Relaxed surfaces of Y2Ge2O7 (C2/m)

Miller indices refer to the conventional cell with roughly a = 7.0 Å, b = 9.2 Å, c = 5.0 Å, beta = 101.8°. A slab's termination, or an adsorbate's site, needn't be the most stable one. Unless it was free, the lattice is the bulk crystal's, which may come from another functional.

A (110) slab with OH added as an adsorbate (8 Ge, 1 H, 29 O and 8 Y atoms, net moment 1 μB), relaxed in r2SCAN with the first 22 atoms held:
46
Lattice="-4.2209 5.7101 0 -5.6902 -5.7101 0 0 0 25.139" pbc="T T F"
O -7.759 2.116 6.389
O -2.803 2.116 6.389
O -6.192 -0.425 6.776
O -1.237 -0.425 6.776
Y -5.069 -2.237 7.08
Y -4.335 3.473 7.08
Ge -6.863 1.038 7.408
Ge -1.908 1.038 7.408
O -6.317 -3.658 8.127
O -5.582 2.052 8.127
O -7.919 0.62 8.804
O -2.964 0.62 8.804
O -4.228 -1.98 9.042
O -3.493 3.73 9.042
Ge -8.211 -0.776 9.872
Ge -3.256 -0.776 9.872
Y -5.543 -3.524 10.25
Y -4.808 2.186 10.25
O -6.816 -1.531 10.583
O -1.86 -1.531 10.583
O -9.175 0.125 11.024
O -4.219 0.125 11.024
O -6.42 1.475 11.652
O -1.45 1.474 11.67
O -4.582 -2.575 12.034
O -3.792 3.168 12.018
Y -5.809 -0.583 12.401
Y -0.864 -0.614 12.395
Ge -7.428 2.37 12.765
Ge -2.404 2.439 12.779
O -7.085 -2.093 13.61
O -2.285 -2.086 13.564
O -7.788 1.007 13.853
O -2.798 1.143 13.907
O -5.023 -0.385 14.53
O -4.365 5.104 14.53
Ge -8.769 0.388 15.217
Ge -3.876 0.766 15.28
Y -6.171 -1.893 15.59
Y -5.905 3.872 15.606
O -5.466 -4 15.937
O -4.71 2.127 15.919
O -7.742 -0.559 16.228
O -3.936 -2.341 16.403
O -2.806 -0.089 16.356
H -3.963 -2.843 17.229

A (110) slab with OH added as an adsorbate (8 Ge, 1 H, 29 O and 8 Y atoms, net moment 1 μB), relaxed in r2SCAN with the first 22 atoms held:
46
Lattice="-4.2209 5.7101 0 -5.6902 -5.7101 0 0 0 25.139" pbc="T T F"
O -7.759 2.116 6.389
O -2.803 2.116 6.389
O -6.192 -0.425 6.776
O -1.237 -0.425 6.776
Y -5.069 -2.237 7.08
Y -4.335 3.473 7.08
Ge -6.863 1.038 7.408
Ge -1.908 1.038 7.408
O -6.317 -3.658 8.127
O -5.582 2.052 8.127
O -7.919 0.62 8.804
O -2.964 0.62 8.804
O -4.228 -1.98 9.042
O -3.493 3.73 9.042
Ge -8.211 -0.776 9.872
Ge -3.256 -0.776 9.872
Y -5.543 -3.524 10.25
Y -4.808 2.186 10.25
O -6.816 -1.531 10.583
O -1.86 -1.531 10.583
O -9.175 0.125 11.024
O -4.219 0.125 11.024
O -6.418 1.487 11.623
O -1.46 1.493 11.669
O -3.818 3.155 12.046
O -4.558 -2.58 12.052
Y -5.841 -0.587 12.4
Y -0.878 -0.588 12.37
Ge -7.379 2.394 12.767
Ge -2.418 2.436 12.801
O -7.145 -2.069 13.625
O -2.194 -2.111 13.605
O -7.661 0.99 13.841
O -2.763 1.113 13.931
O -5.026 -0.456 14.469
O -4.36 5.299 14.492
Ge -8.769 0.602 15.184
Ge -3.834 0.595 15.262
Y -5.603 3.883 15.579
Y -6.234 -1.826 15.653
O -5.124 -3.651 15.875
O -4.67 1.953 15.968
O -8.02 -0.604 16.218
O -2.882 -0.461 16.256
H -5.803 0.611 17.083
O -6.017 -0.312 17.322

A (110) slab with OH added as an adsorbate (8 Ge, 1 H, 29 O and 8 Y atoms, net moment 1 μB), relaxed in r2SCAN with the first 22 atoms held:
46
Lattice="-4.2209 5.7101 0 -5.6902 -5.7101 0 0 0 25.139" pbc="T T F"
O -7.759 2.116 6.389
O -2.803 2.116 6.389
O -6.192 -0.425 6.776
O -1.237 -0.425 6.776
Y -5.069 -2.237 7.08
Y -4.335 3.473 7.08
Ge -6.863 1.038 7.408
Ge -1.908 1.038 7.408
O -6.317 -3.658 8.127
O -5.582 2.052 8.127
O -7.919 0.62 8.804
O -2.964 0.62 8.804
O -4.228 -1.98 9.042
O -3.493 3.73 9.042
Ge -8.211 -0.776 9.872
Ge -3.256 -0.776 9.872
Y -5.543 -3.524 10.25
Y -4.808 2.186 10.25
O -6.816 -1.531 10.583
O -1.86 -1.531 10.583
O -9.175 0.125 11.024
O -4.219 0.125 11.024
O -1.467 1.496 11.617
O -6.406 1.488 11.669
O -3.83 3.14 12.041
O -4.544 -2.565 12.061
Y -5.825 -0.594 12.379
Y -0.9 -0.58 12.391
Ge -7.345 2.447 12.801
Ge -2.453 2.373 12.765
O -7.186 -2.127 13.618
O -2.165 -2.064 13.626
O -2.748 0.957 13.802
O -7.678 1.1 13.925
O -5.101 -0.474 14.514
O -4.295 5.318 14.458
Ge -3.801 0.55 15.208
Ge -8.818 0.676 15.212
Y -6.363 -1.844 15.562
Y -5.478 3.924 15.683
O -4.473 2.02 15.795
O -5.317 -3.651 15.948
O -2.927 -0.517 16.245
O -7.84 -0.33 16.299
O -4.001 4.716 17.291
H -9.585 -0.179 17.793

A (110) slab (8 Ge, 28 O and 8 Y atoms), relaxed in r2SCAN with the first 22 atoms held:
44
Lattice="-4.2209 5.7101 0 -5.6902 -5.7101 0 0 0 25.139" pbc="T T F"
O -7.759 2.116 6.389
O -2.803 2.116 6.389
O -6.192 -0.425 6.776
O -1.237 -0.425 6.776
Y -5.069 -2.237 7.08
Y -4.335 3.473 7.08
Ge -6.863 1.038 7.408
Ge -1.908 1.038 7.408
O -6.317 -3.658 8.127
O -5.582 2.052 8.127
O -7.919 0.62 8.804
O -2.964 0.62 8.804
O -4.228 -1.98 9.042
O -3.493 3.73 9.042
Ge -8.211 -0.776 9.872
Ge -3.256 -0.776 9.872
Y -5.543 -3.524 10.25
Y -4.808 2.186 10.25
O -6.816 -1.531 10.583
O -1.86 -1.531 10.583
O -9.175 0.125 11.024
O -4.219 0.125 11.024
O -6.426 1.479 11.616
O -1.471 1.478 11.616
O -4.566 -2.577 12.057
O -3.829 3.136 12.053
Y -5.838 -0.582 12.39
Y -0.882 -0.583 12.389
Ge -7.39 2.379 12.769
Ge -2.435 2.379 12.767
O -7.153 -2.128 13.597
O -2.198 -2.128 13.599
O -7.681 0.983 13.836
O -2.732 0.985 13.836
O -5.064 -0.448 14.512
O -4.328 5.262 14.51
Ge -8.738 0.566 15.231
Ge -3.787 0.569 15.232
Y -6.311 -1.87 15.559
Y -5.578 3.845 15.56
O -5.189 -3.682 15.863
O -4.459 2.031 15.864
O -7.844 -0.514 16.25
O -2.889 -0.507 16.251

A (110) slab with OH added as an adsorbate (8 Ge, 1 H, 29 O and 8 Y atoms, net moment 1 μB), relaxed in HSE06+D4 with the first 22 atoms held:
46
Lattice="-4.2209 5.7101 0 -5.6902 -5.7101 0 0 0 25.139" pbc="T T F"
O -7.759 2.116 6.389
O -2.803 2.116 6.389
O -6.192 -0.425 6.776
O -1.237 -0.425 6.776
Y -5.069 -2.237 7.08
Y -4.335 3.473 7.08
Ge -6.863 1.038 7.408
Ge -1.908 1.038 7.408
O -6.317 -3.658 8.127
O -5.582 2.052 8.127
O -7.919 0.62 8.804
O -2.964 0.62 8.804
O -4.228 -1.98 9.042
O -3.493 3.73 9.042
Ge -8.211 -0.776 9.872
Ge -3.256 -0.776 9.872
Y -5.543 -3.524 10.25
Y -4.808 2.186 10.25
O -6.816 -1.531 10.583
O -1.86 -1.531 10.583
O -9.175 0.125 11.024
O -4.219 0.125 11.024
O -6.41 1.469 11.633
O -1.438 1.475 11.658
O -4.576 -2.577 12.008
O -3.78 3.18 11.981
Y -5.794 -0.587 12.377
Y -0.862 -0.618 12.366
Ge -7.42 2.371 12.728
Ge -2.402 2.447 12.749
O -2.29 -2.088 13.528
O -7.081 -2.091 13.584
O -7.801 1.007 13.802
O -2.838 1.167 13.858
O -5.028 -0.381 14.503
O -4.379 5.099 14.494
Ge -8.766 0.36 15.141
Ge -3.876 0.786 15.255
Y -6.17 -1.865 15.544
Y -5.957 3.88 15.574
O -5.479 -4.009 15.855
O -4.736 2.143 15.869
O -7.741 -0.548 16.179
O -2.808 -0.086 16.285
O -3.992 -2.54 16.361
H -3.987 -3.064 17.167

A (110) slab with OH added as an adsorbate (8 Ge, 1 H, 29 O and 8 Y atoms, net moment 1 μB), relaxed in HSE06+D4 with the first 22 atoms held:
46
Lattice="-4.2209 5.7101 0 -5.6902 -5.7101 0 0 0 25.139" pbc="T T F"
O -7.759 2.116 6.389
O -2.803 2.116 6.389
O -6.192 -0.425 6.776
O -1.237 -0.425 6.776
Y -5.069 -2.237 7.08
Y -4.335 3.473 7.08
Ge -6.863 1.038 7.408
Ge -1.908 1.038 7.408
O -6.317 -3.658 8.127
O -5.582 2.052 8.127
O -7.919 0.62 8.804
O -2.964 0.62 8.804
O -4.228 -1.98 9.042
O -3.493 3.73 9.042
Ge -8.211 -0.776 9.872
Ge -3.256 -0.776 9.872
Y -5.543 -3.524 10.25
Y -4.808 2.186 10.25
O -6.816 -1.531 10.583
O -1.86 -1.531 10.583
O -9.175 0.125 11.024
O -4.219 0.125 11.024
O -1.457 1.492 11.607
O -6.396 1.48 11.665
O -4.533 -2.563 12.031
O -3.822 3.144 12.007
Y -5.81 -0.603 12.353
Y -0.889 -0.582 12.362
Ge -2.451 2.378 12.735
Ge -7.339 2.451 12.776
O -7.191 -2.118 13.582
O -2.156 -2.056 13.586
O -2.782 0.986 13.776
O -7.705 1.143 13.917
O -4.309 5.336 14.419
O -5.122 -0.467 14.487
Ge -3.828 0.567 15.172
Ge -8.85 0.704 15.181
Y -6.396 -1.823 15.519
Y -5.491 3.942 15.63
O -4.518 2.026 15.755
O -5.367 -3.629 15.903
O -2.934 -0.5 16.188
O -7.876 -0.313 16.258
O -3.985 4.705 17.231
H -9.595 -0.212 17.769

A (110) slab (8 Ge, 28 O and 8 Y atoms), relaxed in HSE06+D4 with the first 22 atoms held:
44
Lattice="-4.2209 5.7101 0 -5.6902 -5.7101 0 0 0 25.139" pbc="T T F"
O -7.759 2.116 6.389
O -2.803 2.116 6.389
O -6.192 -0.425 6.776
O -1.237 -0.425 6.776
Y -5.069 -2.237 7.08
Y -4.335 3.473 7.08
Ge -6.863 1.038 7.408
Ge -1.908 1.038 7.408
O -6.317 -3.658 8.127
O -5.582 2.052 8.127
O -7.919 0.62 8.804
O -2.964 0.62 8.804
O -4.228 -1.98 9.042
O -3.493 3.73 9.042
Ge -8.211 -0.776 9.872
Ge -3.256 -0.776 9.872
Y -5.543 -3.524 10.25
Y -4.808 2.186 10.25
O -6.816 -1.531 10.583
O -1.86 -1.531 10.583
O -9.175 0.125 11.024
O -4.219 0.125 11.024
O -6.413 1.474 11.608
O -1.458 1.474 11.608
O -4.554 -2.573 12.022
O -3.819 3.137 12.022
Y -5.825 -0.589 12.362
Y -0.869 -0.589 12.362
Ge -7.385 2.383 12.739
Ge -2.43 2.383 12.739
O -7.153 -2.12 13.559
O -2.197 -2.12 13.559
O -7.715 1.016 13.813
O -2.76 1.016 13.813
O -5.083 -0.439 14.48
O -4.348 5.271 14.48
Ge -8.766 0.586 15.196
Ge -3.811 0.586 15.196
Y -6.335 -1.852 15.515
Y -5.6 3.858 15.515
O -5.236 -3.671 15.821
O -4.502 2.04 15.821
O -7.863 -0.498 16.197
O -2.907 -0.498 16.197
